Tetragonal HfZr3Ag2 from first principles

HfZr3Ag2 was modelled from HfZr3Au2 (P4mm; itself a constructed crystal) by replacing Au by Ag.

r2SCAN: meta-GGA DFT (our DFT code), gave the structure
HSE06: hybrid DFT (our DFT code), relaxed for itself
PBEsol: plane-wave DFT (our DFT code), relaxed for itself
PET-OMAD-S: machine-learned potential, relaxed for itself

Computing times, on virtual CPUs of a shared AMD EPYC server
Method | k-points | One run
r2SCAN (our DFT code) | 11×11×3 | 39 s on 1 CPU
r2SCAN (VASP) | 11×11×3 | not given
PBEsol (our DFT code) | 11×11×3 | 25 s on 1 CPU
r2SCAN+D3(BJ)-ATM (our DFT code) | 11×11×3 | 32 s on 1 CPU
HSE06 (our DFT code) | 9×9×3 | 53 s on 4 CPUs
HISS (our DFT code) | 9×9×3 | 68 s on 4 CPUs
PET-OMAD-S | n/a | under 1 s on 1 CPU
One run is the wall time to compute the 6-atom cell from scratch, at fixed geometry with those k-points, plus any analysis of its bands, orbitals and charges, which differs between methods.

HSE06 tends to make a metal's bands too wide and its moments too large, so a GGA is often nearer to measurement. The density of states is a broadened average over interpolated bands, and can be 20% or more from the value at the Fermi level itself.

Formation energy (eV/atom): r2SCAN gives −0.106, HSE06 gives −0.113, PBEsol gives −0.126, PET-OMAD-S gives −0.123
Volume per atom (Å³): r2SCAN gives 21.09, HSE06 gives 21.27, PBEsol gives 20.42, PET-OMAD-S gives 20.40
Bulk modulus (GPa): HSE06 gives 107, PBEsol gives 116, PET-OMAD-S gives 102
Density of states at E_F (states/eV per atom): r2SCAN gives 0.50, HSE06 gives 0.37, PBEsol gives 0.61
Shear modulus (GPa): HSE06 gives 50, PBEsol gives 45, PET-OMAD-S gives 35
Debye temperature from elasticity (K): HSE06 gives 288, PBEsol gives 272, PET-OMAD-S gives 240
Highest phonon at Γ (cm⁻¹): r2SCAN gives 205, HSE06 gives 212, PBEsol gives 203, PET-OMAD-S gives 197

It has no band gap in r2SCAN. It has none in HSE06 or HISS either.

At 0 K, r2SCAN finds no imaginary vibration at the zone centre.

The crystal is tetragonal (P4mm). Its primitive cell in POSCAR format:
HfZr3Ag2
1.0
3.2483 0 0
0 3.2483 0
0 0 11.9931
Zr Hf Ag
3 1 2
Direct
0 0 0.3212
0.5 0.5 0.497
0.5 0.5 0.826
0 0 0.9972
0 0 0.6609
0.5 0.5 0.1541